Relaxed point defects in WZr15N16O9 (R3)

Each is one defect in a periodic cell, named by the atoms that it adds and removes. Nearby atoms may have rearranged, and its site needn't be the most stable one. Unless it was free, the lattice is the bulk crystal's, which may come from another functional.

One N vacancy (N31O18W2Zr30, net moment 3 μB), relaxed in r2SCAN:
81
Lattice="-7.1783 -4.1444 5.8365 0 8.2887 5.8365 -7.1783 4.1444 -5.8365" pbc="T T T"
O -5.524 2.924 -2.483
O -9.062 3.322 -2.483
O -6.949 6.187 -2.483
N -10.648 1.709 -0.777
N -3.334 2.357 -0.777
N -7.552 8.367 -0.777
N -7.372 2.166 -0.556
N -5.368 4.966 -0.556
N -8.795 5.301 -0.556
Zr -3.245 0.147 -0.192
Zr -12.606 2.736 -0.192
Zr -5.358 2.9 -0.175
Zr -9.166 3.19 -0.175
Zr -7.011 6.343 -0.175
Zr -5.683 9.549 -0.192
W 0 0 -0.002
Zr -7.185 0.113 -0.019
Zr -10.666 6.166 -0.019
Zr -3.684 6.154 -0.019
O -5.229 0.76 0.582
O -11.084 4.148 0.582
O -5.222 7.525 0.582
N -12.799 0.941 0.998
N -1.594 0.878 0.998
N -7.142 10.614 0.998
N -8.771 3.165 1.915
N -5.534 3.255 1.915
N -7.23 6.013 1.915
N -7.544 0.081 2.111
N -3.476 5.86 2.111
N -10.515 6.493 2.111
O -10.485 -0.017 2.282
O -1.921 3.361 2.282
O -9.129 9.089 2.282
Zr -5.642 1.243 2.703
Zr -10.459 4.265 2.703
Zr -5.434 6.926 2.703
Zr -12.321 0.944 3.116
Zr -1.835 1.291 3.116
Zr -8.911 1.401 3.051
Zr -3.936 4.016 3.051
Zr -8.688 7.017 3.051
Zr -7.378 10.198 3.116
W -7.178 4.144 3.276
O -5.203 -0.786 3.524
O -12.436 4.899 3.524
O -3.896 8.32 3.524
N -3.789 1.802 3.64
N -10.902 2.38 3.64
N -6.844 8.251 3.64
N -7.087 2.074 3.871
N -9.017 5.1 3.871
N -5.431 5.259 3.871
N -7.219 -2.301 4.803
N -1.576 7.332 4.803
N -12.739 7.402 4.803
O -9.132 0.836 5.246
O -3.336 4.107 5.246
O -9.067 7.49 5.246
N -7.178 4.144 5.381
Zr -8.662 -1.233 5.992
Zr -7.452 2.147 5.955
Zr -5.312 4.907 5.955
Zr -8.772 5.38 5.955
Zr -1.78 5.548 5.992
Zr -11.093 8.118 5.992
O -5.41 2.689 6.351
O -9.323 3.341 6.351
O -6.801 6.403 6.351
N -6.817 -0.141 6.603
N -11.07 5.974 6.603
N -3.648 6.6 6.603
N -7.422 2.15 8.194
N -5.329 4.93 8.194
N -8.783 5.353 8.194
Zr -5.35 2.852 8.532
Zr -9.211 3.208 8.532
Zr -6.973 6.374 8.532
Zr -7.198 0.104 8.664
Zr -3.669 6.148 8.664
Zr -10.668 6.182 8.664
